Relaxed surfaces of CaAg9Al2 (I41/amd)

Miller indices refer to the conventional cell with roughly a = 11.3 Å, c = 7.2 Å. A slab's termination, or an adsorbate's site, needn't be the most stable one. Unless it was free, the lattice is the bulk crystal's, which may come from another functional.

A (110) slab (72 Ag, 16 Al and 8 Ca atoms), relaxed in r2SCAN:
96
Lattice="7.1611 0 0 0 15.8301 0 0 0 30.8501" pbc="T T F"
Ag 4.476 13.851 7.855
Ca 0.895 13.851 8.03
Ag 5.7 0.555 8.11
Ag 3.251 11.317 8.11
Ag 3.669 2.43 8.653
Ag 6.311 3.171 8.71
Ag 2.64 8.702 8.71
Ag 5.282 9.442 8.653
Ag 1.134 1.208 8.893
Ag 0.656 10.665 8.893
Al 5.496 11.915 9.414
Al 3.455 15.788 9.414
Al 1.605 3.772 9.537
Al 0.185 8.101 9.537
Ag 6.727 5.525 9.96
Ag 2.224 6.348 9.96
Ag 3.056 13.11 10.189
Ag 5.895 14.592 10.189
Ag 4.159 4.416 10.529
Ag 4.793 7.456 10.529
Ag 0.445 12.46 10.999
Ag 1.345 15.242 10.999
Ca 6.222 1.889 11.549
Ag 2.653 1.962 11.475
Ag 6.298 9.911 11.475
Ca 2.729 9.983 11.549
Ag 1.257 4.51 12.093
Ag 0.533 7.362 12.093
Ag 4.942 12.444 12.082
Ag 4.01 15.259 12.082
Ag 5.792 5.347 12.676
Ag 3.159 6.525 12.676
Ag 2.32 13.159 12.982
Ag 6.632 14.544 12.982
Al 3.62 3.899 13.248
Al 5.331 7.973 13.248
Al 7.107 11.993 13.653
Al 1.844 15.71 13.653
Ag 1.345 2.536 13.98
Ag 0.445 9.336 13.98
Ag 4.086 1.293 14.082
Ag 4.865 10.579 14.082
Ag 5.902 3.402 14.638
Ag 3.049 8.471 14.638
Ag 6.732 0.585 14.934
Ag 2.219 11.287 14.934
Ca 0.895 5.936 15.323
Ag 4.476 5.936 15.272
Ca 4.476 13.851 15.527
Ag 0.895 13.851 15.579
Ag 3.152 3.372 15.916
Ag 5.8 8.5 15.916
Ag 2.321 0.556 16.212
Ag 6.63 11.317 16.212
Ag 0.506 2.664 16.769
Ag 1.285 9.208 16.769
Ag 4.926 1.421 16.87
Ag 4.025 10.451 16.87
Al 5.425 4.078 17.197
Al 3.526 7.795 17.197
Al 0.04 0.058 17.602
Al 1.75 11.814 17.602
Ag 3.051 5.244 17.868
Ag 5.9 6.629 17.868
Ag 6.74 13.262 18.174
Ag 2.212 14.44 18.174
Ag 0.429 4.529 18.769
Ag 1.361 7.344 18.769
Ag 4.113 12.425 18.757
Ag 4.838 15.277 18.757
Ca 2.642 2.068 19.301
Ca 6.31 9.804 19.301
Ag 6.234 1.996 19.376
Ag 2.717 9.877 19.376
Ag 4.926 4.545 19.851
Ag 4.026 7.327 19.851
Ag 1.212 12.331 20.322
Ag 0.578 15.371 20.322
Ag 2.314 5.195 20.661
Ag 6.637 6.677 20.661
Ag 5.805 13.44 20.89
Ag 3.147 14.263 20.89
Al 5.186 0.186 21.313
Al 3.765 11.687 21.313
Al 7.036 4 21.436
Al 1.915 7.873 21.436
Ag 4.714 2.75 21.957
Ag 4.237 9.123 21.957
Ag 2.731 0.787 22.14
Ag 6.221 11.086 22.14
Ag 0.089 1.527 22.197
Ag 1.702 10.345 22.197
Ag 2.12 3.402 22.74
Ag 6.832 8.47 22.74
Ca 4.476 5.936 22.82
Ag 0.895 5.936 22.995

A (110) slab (36 Ag, 8 Al and 4 Ca atoms), relaxed in r2SCAN with the first 20 atoms held:
48
Lattice="7.1611 0 0 3.5806 7.9151 0 0 0 30.215" pbc="T T F"
Ag 8.473 4.54 12.103
Ag 7.64 7.332 12.103
Ag 5.849 5.301 12.864
Ag 3.102 6.571 12.864
Al 1.79 0 13.446
Al 3.581 3.958 13.446
Ag 4.059 1.344 14.029
Ag 1.312 2.614 14.029
Ag 6.683 0.583 14.79
Ag 5.849 3.375 14.79
Ag 4.476 5.936 15.425
Ca 8.056 5.936 15.425
Ag 2.269 0.583 16.06
Ag 3.102 3.375 16.06
Ag 4.892 1.344 16.821
Ag 7.64 2.614 16.821
Al 0 0 17.404
Al 5.371 3.958 17.404
Ag 3.102 5.301 17.987
Ag 5.849 6.571 17.987
Ag 8.056 5.936 7.83
Ca 4.476 5.936 8.003
Ag 5.893 0.627 8.2
Ag 6.639 3.331 8.2
Ag 1.375 1.349 8.777
Ag 3.996 2.609 8.777
Al 3.582 0.047 9.401
Al 1.788 3.91 9.401
Ag 6.656 5.267 10.148
Ag 9.457 6.605 10.148
Ag 4.027 4.482 10.834
Ag 4.924 7.39 10.834
Ca 6.266 1.979 11.393
Ag 2.685 1.979 11.475
Ag 7.647 4.528 18.736
Ag 8.466 7.345 18.736
Ag 6.266 1.979 19.332
Ca 2.685 1.979 19.403
Ag 4.836 4.511 20.076
Ag 4.115 7.361 20.076
Ag 9.392 5.418 20.782
Ag 6.721 6.455 20.782
Al 5.333 0.097 21.29
Al 7.199 3.861 21.29
Ag 7.536 1.368 22.039
Ag 4.996 2.59 22.039
Ag 3.023 0.669 22.414
Ag 2.347 3.289 22.414

A (101) slab (36 Ag, 8 Al and 4 Ca atoms), relaxed in r2SCAN with the first 17 atoms held:
48
Lattice="8.6873 0 0 1.4758 8.561 0 0 0 26.4437" pbc="T T F"
Al 3.606 3.037 11.28
Al 4.344 7.318 11.28
Al 8.687 7.318 11.28
Ag 5.04 0.586 12.034
Ag 7.94 1.248 12.095
Ag 6.185 3.332 12.095
Ag 2.14 1.099 12.457
Ag 6.528 6.202 12.457
Ag 3.939 5.196 12.901
Ag 2.184 7.28 12.901
Ca 9.383 4.245 13.542
Ag 3.895 2.577 13.925
Ag 8.283 7.681 13.925
Al 6.474 1.794 14.296
Ag 0.365 1.011 14.667
Ag 6.14 4.469 14.667
Ca 5.04 7.904 15.05
Ag 1.089 1.653 7.942
Ag 6.895 5.073 7.942
Ca 3.63 6.717 7.995
Al 0.769 4.307 8.183
Ag 3.231 3.512 8.573
Ag 9.091 6.868 8.573
Ca 6.559 1.866 9.264
Ag 3.276 0.89 9.644
Ag 6.516 7.358 9.644
Ag 5.079 4.92 10.053
Ag 2.106 8.449 10.053
Ag 1.027 2.759 10.498
Ag 7.975 4.824 10.498
Ag 2.147 5.468 10.611
Ag 3.552 4.871 15.642
Ag 1.798 6.953 15.642
Ag 2.134 2.49 16.096
Ag 7.898 5.96 16.096
Ag 6.811 0.283 16.549
Ag 5.041 2.383 16.549
Ag 7.91 3.004 16.501
Al 0.743 0.496 17.35
Al 1.41 4.846 17.305
Al 5.696 4.929 17.35
Ag 3.646 6.731 17.885
Ag 3.235 0.863 18.145
Ag 6.481 7.322 18.145
Ag 3.574 3.823 18.446
Ag 9.456 7.153 18.446
Ag 1.018 2.67 18.785
Ag 7.885 4.83 18.785

A (210) slab (90 Ag, 20 Al and 10 Ca atoms), relaxed in r2SCAN:
120
Lattice="7.1611 0 0 0 25.0296 0 0 0 27.5348" pbc="T T F"
Al 7.085 2.864 7.88
Ag 2.826 10.326 8.18
Ag 0.773 22.815 8.193
Ag 4.918 1.475 8.485
Ag 0.214 9.611 8.533
Ag 5.937 13.899 8.537
Ag 3.396 22.123 8.543
Ag 2.191 7.628 8.574
Ag 1.413 20.135 8.576
Ag 0.383 0.403 8.746
Al 5.292 11.193 8.775
Ag 3.241 12.938 8.77
Al 5.487 23.696 8.787
Ag 2.306 2.465 8.893
Ag 4.807 8.528 8.9
Ag 0.918 5 8.959
Ag 1.335 15.01 8.975
Ag 2.627 17.54 9.031
Ag 5.954 21.018 8.952
Ca 4.421 4.954 9.127
Ca 6.349 17.514 9.188
Ag 0.642 12.113 9.62
Ag 3.036 24.675 9.588
Al 7.021 7.355 9.809
Al 3.715 19.883 9.876
Ag 4.081 15.313 10.066
Ag 6.509 2.765 10.466
Ag 5.807 0.066 11.022
Ag 2.249 6.402 11.022
Ag 4.914 12.646 11.008
Ag 1.327 18.979 11.061
Ag 3.917 2.199 11.207
Ag 6.219 10.015 11.223
Ag 6.687 14.824 11.167
Al 1.712 3.719 11.333
Ca 2.666 9.977 11.297
Ca 0.926 22.464 11.318
Ag 4.515 22.486 11.255
Ag 1.293 0.998 11.418
Ag 4.848 7.401 11.423
Ag 2.27 13.575 11.435
Al 1.854 16.233 11.359
Ag 6.635 5.243 11.501
Ag 4.135 17.662 11.507
Ag 5.874 19.904 11.487
Al 0.071 12.405 12.332
Al 3.481 24.837 12.361
Ag 3.997 4.686 12.467
Ag 0.407 7.794 12.547
Ag 6.774 17.242 12.489
Ag 3.183 20.282 12.598
Ag 4.932 11.43 13.439
Ag 5.801 23.898 13.467
Ag 1.279 5.167 13.632
Ag 3.055 7.368 13.6
Ag 2.303 17.666 13.637
Al 5.362 8.78 13.722
Ag 0.519 19.859 13.665
Ag 2.511 2.503 13.767
Ca 6.246 2.503 13.767
Ag 0.979 15.018 13.767
Ca 4.501 15.018 13.767
Al 5.362 21.256 13.813
Ag 0.519 10.176 13.87
Ag 2.303 12.37 13.897
Ag 3.055 22.667 13.935
Ag 1.279 24.868 13.903
Ag 5.801 6.137 14.068
Ag 4.932 18.606 14.096
Ag 3.183 9.754 14.937
Ag 6.774 12.794 15.045
Ag 0.407 22.242 14.988
Ag 3.997 0.32 15.068
Al 3.481 5.199 15.174
Al 0.071 17.631 15.203
Ag 5.874 10.131 16.048
Ag 4.135 12.374 16.028
Ag 6.635 24.792 16.034
Ag 1.293 4.008 16.117
Ag 2.27 16.461 16.1
Ag 4.848 22.634 16.112
Al 1.712 1.287 16.202
Ca 0.926 7.571 16.217
Al 1.854 13.802 16.175
Ca 2.666 20.058 16.238
Ag 3.917 2.807 16.327
Ag 4.515 7.55 16.279
Ag 6.219 20.021 16.312
Ag 6.687 15.211 16.368
Ag 5.807 4.94 16.512
Ag 1.327 11.056 16.474
Ag 4.914 17.389 16.527
Ag 2.249 23.634 16.513
Ag 6.509 2.241 17.069
Ag 4.081 14.722 17.469
Al 3.715 10.153 17.659
Al 7.021 22.68 17.726
Ag 3.036 5.36 17.947
Ag 0.642 17.922 17.915
Ca 6.349 12.522 18.347
Ca 4.421 0.052 18.407
Ag 2.627 12.496 18.504
Ag 0.918 0.006 18.576
Ag 2.306 2.541 18.642
Ag 5.954 9.018 18.583
Ag 1.335 15.025 18.56
Ag 4.807 21.507 18.634
Al 5.487 6.34 18.747
Ag 0.383 4.603 18.789
Ag 3.241 17.098 18.765
Al 5.292 18.842 18.76
Ag 3.396 7.913 18.992
Ag 1.413 9.9 18.958
Ag 5.937 16.136 18.998
Ag 0.214 20.424 19.002
Ag 2.191 22.408 18.961
Ag 4.918 3.531 19.05
Ag 0.773 7.221 19.341
Ag 2.826 19.709 19.355
Al 7.085 2.142 19.655

A (211) slab (54 Ag, 12 Al and 6 Ca atoms), relaxed in r2SCAN with the first 28 atoms held:
72
Lattice="8.6873 0 0 -4.4273 12.5869 0 0 0 27.5383" pbc="T T F"
Ag 4.677 2.169 11.41
Ag 4.302 7.538 11.479
Ag -0.054 5.483 11.613
Ag -0.373 10.183 11.823
Ca 1.434 2.513 12.505
Ag 4.289 4.75 12.519
Ag 6.878 3.655 12.611
Al 4.344 0 13.018
Ag 6.922 0.865 12.968
Al -2.214 6.293 13.018
Al 2.13 6.293 13.018
Ag -2.662 11.722 13.067
Ag -2.618 8.932 13.424
Ag -0.029 7.837 13.516
Ca 2.826 10.074 13.53
Ag 4.633 2.404 14.213
Ag 4.314 7.104 14.422
Ag -0.042 5.049 14.556
Ag -0.417 10.417 14.625
Ag 2.858 4.497 14.927
Ag -0.01 0.271 14.965
Al 7.211 2.537 15.069
Ag 2.878 0.576 15.211
Ag 5.745 4.802 15.173
Ag 1.726 7.243 15.513
Ag 5.778 0.024 15.582
Ag -3.006 10.556 15.716
Ag 1.103 2.669 15.925
Ag 2.989 0.448 7.672
Ag 2.855 12.436 8.444
Ag -3.283 11.2 8.566
Ca -0.094 10.083 8.745
Ag 5.374 8.378 8.83
Al 5.087 1.197 8.892
Al 2.959 7.462 8.942
Al 0.853 1.274 8.996
Ag 0.379 6.68 9.012
Ag 3.036 2.838 9.292
Ag 0.462 3.864 9.401
Ca 5.791 5.011 9.715
Ag 3.127 9.947 9.837
Ag 7.258 2.097 10.243
Ag 2.593 5.358 10.429
Ag 2.895 0.022 10.594
Ag -1.485 7.791 10.81
Ag 1.397 12.006 10.807
Al -3.003 10.02 10.944
Ag 1.471 8.163 11.143
Ag 4.252 12.324 11.09
Ca -1.483 7.569 16.621
Ag 1.336 9.817 16.614
Ag 3.926 8.72 16.683
Ag 4.027 5.961 17.019
Al 1.326 5.124 17.102
Al -0.82 11.397 17.14
Al 3.524 11.373 17.116
Ag -1.218 4.147 17.221
Ag 7.538 1.416 17.53
Ca 4.262 2.555 17.479
Ag 1.42 0.348 17.651
Ag 1.653 7.545 18.383
Ag 1.373 12.134 18.512
Ag -2.934 10.072 18.565
Ag 1.103 2.975 18.732
Ag 5.753 5.325 19.068
Ag -0.033 9.728 19.124
Al 4.345 7.604 19.166
Ag 2.93 9.854 19.242
Ag -0.108 5.608 19.3
Ag 2.849 5.139 19.363
Ag -1.181 12.331 19.561
Ag -1.8 7.765 19.767

A (100) slab (36 Ag, 8 Al and 4 Ca atoms), relaxed in r2SCAN with the first 20 atoms held:
48
Lattice="7.1611 0 0 0 11.1936 0 0 0 24.8515" pbc="T T F"
Ag 1.312 0.538 10.383
Ag 1.312 5.059 10.383
Ag 5.849 6.135 10.383
Ag 5.849 10.656 10.383
Al 3.581 0 11.745
Ag 2.685 2.798 11.745
Ca 6.266 2.798 11.745
Al 3.581 5.597 11.745
Ca 0.895 8.395 11.745
Ag 4.476 8.395 11.745
Ag 1.312 0.538 13.107
Ag 1.312 5.059 13.107
Ag 5.849 6.135 13.107
Ag 5.849 10.656 13.107
Ag 4.059 1.436 14.005
Ag 4.059 4.161 14.005
Ag 3.102 7.033 14.005
Ag 3.102 9.757 14.005
Al 1.79 2.798 14.543
Al 5.371 8.395 14.543
Ag 2.245 0.556 7.585
Ag 2.245 5.041 7.585
Ag 4.916 6.152 7.585
Ag 4.916 10.638 7.585
Ag 6.704 1.429 8.427
Ag 6.704 4.168 8.427
Ag 0.457 7.026 8.427
Ag 0.457 9.765 8.427
Al 1.774 2.798 8.953
Al 5.387 8.395 8.953
Ag 4.076 1.449 9.493
Ag 4.076 4.148 9.493
Ag 3.085 7.046 9.493
Ag 3.085 9.745 9.493
Ag 6.649 1.421 15.019
Ag 6.649 4.176 15.019
Ag 0.512 7.018 15.019
Ag 0.512 9.772 15.019
Ag 2.285 0.527 16.136
Ag 2.285 5.07 16.136
Ag 4.876 6.124 16.136
Ag 4.876 10.667 16.136
Ca 4.451 2.798 16.937
Ca 2.71 8.395 16.937
Ag 0.826 2.798 17.146
Ag 6.335 8.395 17.146
Al 0 0 17.273
Al 0 5.597 17.273

A (001) slab (54 Ag, 12 Al and 6 Ca atoms), relaxed in r2SCAN with the first 30 atoms held:
72
Lattice="11.1936 0 0 0 11.1936 0 0 0 25.3451" pbc="T T F"
Ag 3.336 1.436 10.674
Ag 7.857 1.436 10.674
Ag 3.336 4.161 10.674
Ag 7.857 4.161 10.674
Ca 0 2.798 11.091
Ag 5.597 8.395 11.091
Ag 1.362 6.135 11.507
Ag 9.831 6.135 11.507
Ag 1.362 10.656 11.507
Ag 9.831 10.656 11.507
Al 2.798 8.395 11.986
Al 8.395 8.395 11.986
Ag 4.235 6.135 12.464
Ag 6.959 6.135 12.464
Ag 4.235 10.656 12.464
Ag 6.959 10.656 12.464
Ca 5.597 2.798 12.881
Ag 0 8.395 12.881
Ag 2.26 1.436 13.297
Ag 8.933 1.436 13.297
Ag 2.26 4.161 13.297
Ag 8.933 4.161 13.297
Al 0 0 13.776
Al 0 5.597 13.776
Ag 2.26 7.033 14.255
Ag 8.933 7.033 14.255
Ag 2.26 9.757 14.255
Ag 8.933 9.757 14.255
Ag 0 2.798 14.671
Ca 5.597 8.395 14.671
Ag 4.185 0.63 8.002
Ag 7.008 0.63 8.002
Ag 0 2.798 8.017
Ag 4.185 4.967 8.002
Ag 7.008 4.967 8.002
Ca 5.597 8.395 7.97
Al 2.667 2.798 8.397
Al 8.527 2.798 8.397
Ag 1.375 0.467 8.827
Ag 9.818 0.467 8.827
Ag 1.375 5.13 8.827
Ag 9.818 5.13 8.827
Ag 5.597 2.798 9.33
Ca 0 8.395 9.556
Ag 3.294 7.034 9.679
Ag 7.899 7.034 9.679
Ag 3.294 9.757 9.679
Ag 7.899 9.757 9.679
Al 5.597 5.668 10.166
Al 5.597 11.123 10.166
Ag 4.248 0.522 15.035
Ag 6.945 0.522 15.035
Ag 4.248 5.075 15.035
Ag 6.945 5.075 15.035
Al 2.805 2.798 15.587
Al 8.388 2.798 15.587
Ag 1.378 0.559 16.051
Ag 9.815 0.559 16.051
Ag 1.378 5.038 16.051
Ag 9.815 5.038 16.051
Ca 0 8.395 16.177
Ag 5.597 2.798 16.303
Ag 3.286 7.03 16.89
Ag 7.908 7.03 16.89
Ag 3.286 9.76 16.89
Ag 7.908 9.76 16.89
Al 5.597 5.824 17.292
Al 5.597 10.966 17.292
Ag 3.536 1.363 17.725
Ag 7.657 1.363 17.725
Ag 3.536 4.233 17.725
Ag 7.657 4.233 17.725

A (321) slab (72 Ag, 16 Al and 8 Ca atoms), relaxed in r2SCAN with the first 38 atoms held:
96
Lattice="8.6873 0 0 1.3084 18.1304 0 0 0 26.4186" pbc="T T F"
Ag 3.157 9.003 11.223
Ag 1.382 11.203 11.445
Ag 8.937 14.01 11.395
Ag 4.27 11.556 11.616
Ca 5.778 4.059 11.671
Ag 0.334 2.923 11.825
Ag 8.549 16.775 11.89
Al 0.738 0.26 12.027
Al 5.082 0.26 12.027
Al 5.736 9.325 12.027
Ag 2.922 1.876 12.163
Ag 2.451 15.728 12.228
Ag 7.202 7.095 12.438
Ca 5.694 14.592 12.383
Ag 1.402 7.448 12.609
Ag 2.534 4.641 12.659
Ag 8.315 9.648 12.831
Ag 4.302 6.994 13.095
Ag 7.266 1.367 13.212
Ag 2.495 13.092 13.207
Al 8.604 12.26 13.451
Ag 8.633 5.023 13.69
Ag 6.025 11.429 13.695
Ag 4.218 17.527 13.807
Ag 8.893 14.873 14.071
Ag 4.677 1.75 14.243
Ag 7.118 17.073 14.293
Ca 2.826 9.929 14.519
Ag 1.318 17.426 14.464
Ag 4.289 4.514 14.739
Ag 6.069 8.793 14.674
Al 2.13 6.13 14.875
Al 6.474 6.13 14.875
Al 2.784 15.195 14.875
Ag 8.658 7.746 15.012
Ag 6.878 3.468 15.077
Ca 1.434 2.331 15.231
Ag 4.25 12.965 15.286
Ag 8.283 1.29 7.581
Al 5.89 0.482 7.884
Ag 7.238 11.488 8.14
Ag 4.615 17.814 8.09
Ag 6.191 3.141 8.326
Ag 1.439 5.898 8.439
Ag 3.246 8.071 8.578
Ag 4.437 5.31 8.661
Ag 7.226 5.689 8.739
Ag 2.774 10.909 8.992
Al 8.702 3.5 9.082
Ag 4.683 15.181 9.1
Ca 1.381 16.36 9.138
Al 9.348 12.467 9.17
Al 5.071 12.567 9.234
Ag 7.272 14.154 9.192
Ag 5.368 9.914 9.374
Ag 1.46 1.237 9.553
Ca 8.69 8.763 9.729
Ag 6.839 16.858 9.739
Ag 4.388 1.648 9.78
Ag 2.566 3.767 9.979
Ag 7.237 1.152 10.349
Ag 5.529 7.291 10.274
Ag 2.809 13.591 10.262
Al 2.963 6.375 10.642
Ag 8.92 5.548 10.897
Ag 4.216 17.311 10.856
Ag 7.165 11.679 11.054
Ag 7.134 13.323 15.45
Ag 8.287 10.531 15.524
Ag 5.351 15.515 15.668
Ag 1.362 12.843 15.857
Ag 6.967 0.847 16.001
Ag 4.339 7.174 16.108
Al 4.257 0.039 16.252
Ag 8.67 5.273 16.642
Ag 5.716 10.96 16.635
Ag 3.005 17.228 16.625
Ag 4.613 2.704 16.967
Ag 1.704 7.612 17.142
Ag 2.908 4.981 17.194
Ca 8.526 15.772 17.164
Ag 5.877 5.169 17.348
Ag 3.153 14.616 17.541
Ca 7.123 8.263 17.635
Al 7.296 2.958 17.704
Ag 3.792 9.354 17.661
Ag 1.222 10.337 17.738
Al 3.44 11.966 17.668
Al 7.863 12.064 17.742
Ag 5.753 13.628 17.911
Ag 8.684 0.701 18.147
Ag 2.822 1.034 18.264
Ag 1.137 3.237 18.269
Ag 5.308 16.459 18.31
Ag 5.776 0.564 18.453
Ag 1.287 13.024 18.776

A (310) slab (54 Ag, 12 Al and 6 Ca atoms), relaxed in r2SCAN with the first 33 atoms held:
72
Lattice="7.1611 0 0 3.5806 17.6986 0 0 0 26.5803" pbc="T T F"
Al 1.79 1.77 11.05
Al 3.581 10.619 11.05
Ag 6.683 0.307 11.129
Ag 8.473 15.849 11.357
Ag 5.849 16.87 11.697
Ag 3.102 5.957 11.878
Ag 2.685 13.274 11.935
Ca 6.266 13.274 11.935
Ag 6.683 2.892 11.991
Ag 5.849 9.678 12.172
Ag 8.473 10.699 12.512
Ag 3.102 8.542 12.74
Al 5.371 7.079 12.82
Al 3.581 15.929 12.82
Ag 7.64 5.617 12.899
Ag 2.269 3.46 13.127
Ag 4.892 4.481 13.467
Ag 4.059 11.267 13.648
Ag 0.895 0.885 13.705
Ca 4.476 0.885 13.705
Ag 7.64 8.202 13.761
Ag 8.473 14.988 13.942
Ag 5.849 16.008 14.282
Ag 4.059 13.851 14.51
Al 7.161 3.54 14.589
Al 8.951 12.389 14.589
Ag 6.683 10.927 14.669
Ag 4.892 8.77 14.897
Ag 2.269 9.79 15.237
Ag 10.263 16.577 15.418
Ca 2.685 6.195 15.474
Ag 6.266 6.195 15.474
Ag 6.683 13.511 15.531
Al 3.593 0.44 7.776
Ag 2.725 2.763 8.615
Ag 9.348 16.853 8.58
Ca 6.278 2.644 8.78
Ag 6.503 13.124 8.813
Ag 1.237 0.21 8.857
Ag 6.722 15.824 9.083
Al 3.589 5.359 9.312
Ag 3.873 12.61 9.359
Al 8.868 14.148 9.363
Ag 5.807 10.547 9.588
Ag 8.478 11.469 9.857
Ag 4.075 15.301 10.078
Ag 4.12 0.704 10.342
Ag 1.287 4.496 10.286
Ag 4.495 7.954 10.261
Ca 8.045 7.952 10.468
Ag 5.878 5.48 10.576
Ag 4.084 3.314 11.039
Ag 2.248 2.629 15.73
Ag 4.913 3.628 16.035
Ag 6.685 1.461 16.249
Ag 7.62 16.195 16.415
Al 5.387 17.68 16.384
Al 7.072 8.98 16.496
Ag 9.411 14.002 16.701
Ca 4.43 11.463 16.9
Ag 4.904 15.071 16.976
Ag 8.144 11.484 17.069
Ag 4.065 1.115 17.245
Ag 7.738 4.346 17.274
Ag 4.828 8.035 17.57
Ag 2.2 8.96 17.846
Al 5.274 5.408 18.044
Ag 7.394 6.96 18.11
Ag 3.204 3.716 18.229
Ag 1.323 1.699 18.353
Ag 2.859 6.373 18.6
Ag 5.875 2.824 18.664

A (312) slab (90 Ag, 20 Al and 10 Ca atoms), relaxed in r2SCAN with the first 40 atoms held:
120
Lattice="8.6873 0 0 2.7842 20.5152 0 0 0 27.6064" pbc="T T F"
Ag 10.07 12.207 11.539
Ag 6.878 3.662 11.619
Ag 2.839 14.862 11.566
Ag 4.289 4.754 11.747
Ag 4.27 12.456 11.841
Ag 8.315 10.216 12.151
Ag 6.794 18.068 12.427
Al 2.13 6.166 12.545
Al 6.474 6.166 12.545
Ag 8.937 14.78 12.662
Ag 4.633 2.117 12.938
Ag 2.774 20.391 13.248
Ag 8.658 7.579 13.342
Ag 6.069 8.671 13.47
Ag 4.206 17.986 13.523
Ag 2.878 0.125 13.55
Ag 6.025 11.475 13.679
Al 7.211 2.075 13.803
Ag 8.645 4.639 13.803
Ca 2.826 9.768 13.803
Al 8.604 12.333 13.803
Ca 5.694 14.897 13.803
Ag 8.562 20.026 13.803
Ag 2.495 13.19 13.927
Ag 2.858 4.025 14.056
Ag 4.314 6.679 14.083
Ag 2.451 15.995 14.136
Ag 8.549 17.087 14.265
Ag 5.745 4.274 14.358
Ag 1.103 2.033 14.669
Ag 8.27 9.886 14.944
Al 6.39 18.499 15.062
Al 10.734 18.499 15.062
Ag 1.726 6.597 15.18
Ag 8.893 14.449 15.455
Ag 4.25 12.209 15.765
Ag 4.231 19.911 15.859
Ag 7.545 0.488 15.988
Ag 5.681 9.803 16.041
Ag 7.138 12.458 16.068
Al 4.91 1.977 7.708
Ag 3.259 10.515 7.703
Ag 10.382 18.397 8.174
Ag 5.631 16.247 8.292
Ag 2.731 3.277 8.393
Ag 8.592 16.361 8.461
Ag 7.189 13.864 8.57
Ag 8.979 4.437 8.654
Ag 9.015 7.29 8.666
Al 2.896 8.124 8.738
Ag 5.381 8.977 8.819
Al 4.225 18.456 8.789
Ag 2.93 0.451 8.907
Ag 7.157 2.495 8.944
Ag 2.776 15.911 8.921
Ag 8.674 20.405 8.933
Ca 5.776 5.567 9.083
Ca 8.692 10.683 9.072
Ag 5.406 11.82 9.114
Ag 2.76 12.937 9.131
Ag 0.081 0.226 9.195
Ag 6.884 18.388 9.547
Ag 2.566 5.734 9.762
Al 9.365 14.315 9.929
Al 4.969 14.315 10.001
Ag 4.607 2.466 10.226
Ag 3.156 10.308 10.46
Ag 7.19 8.07 10.659
Ag 7.178 15.759 10.847
Ag 4.602 16.861 10.999
Ag 8.649 5.695 11.065
Ag 1.421 8.307 11.052
Al 5.756 10.245 11.249
Ag 4.525 19.671 11.164
Ca 1.417 2.559 11.33
Ag 4.282 7.69 11.295
Ag 7.17 12.816 11.316
Ca 10.007 17.941 11.299
Al 7.192 20.453 11.273
Ag 6.963 0.859 11.358
Ag 7.479 3.297 16.212
Ca 4.26 1.553 16.256
Al 1.361 4.201 16.333
Ca 7.218 6.732 16.302
Ag 10.04 11.846 16.287
Ag 4.231 16.937 16.288
Ag 4.013 5.019 16.435
Al 2.765 14.404 16.361
Ag 3.926 7.816 16.6
Ag 7.099 16.353 16.558
Ag 8.549 18.979 16.572
Ag 1.353 8.899 16.753
Ag 10.02 16.583 16.928
Ag 5.373 14.345 17.162
Ag 0.987 1.738 17.483
Al 3.568 10.346 17.611
Al 7.861 10.349 17.675
Ag 5.931 18.809 17.816
Ag 1.722 6.232 18.082
Ag 5.753 4.053 18.38
Ag 7.129 1.617 18.549
Ag 5.773 11.717 18.476
Ag 3.129 12.838 18.496
Ca 8.523 13.945 18.538
Ca 2.689 19.045 18.499
Ag 2.901 3.568 18.616
Ag 8.618 4.173 18.625
Ag 5.797 8.765 18.694
Al 4.398 6.27 18.807
Ag 3.142 15.679 18.782
Al 5.642 16.475 18.905
Ag 10.044 10.807 19.034
Ag 8.222 17.299 18.956
Ag 2.781 0.668 19.13
Ag 8.155 20.093 19.084
Ag 8.696 8.327 19.161
Ag 2.934 8.418 19.319
Ag 6.965 6.285 19.412
Al 4.851 2.058 19.695
Ag 5.253 14.112 19.928
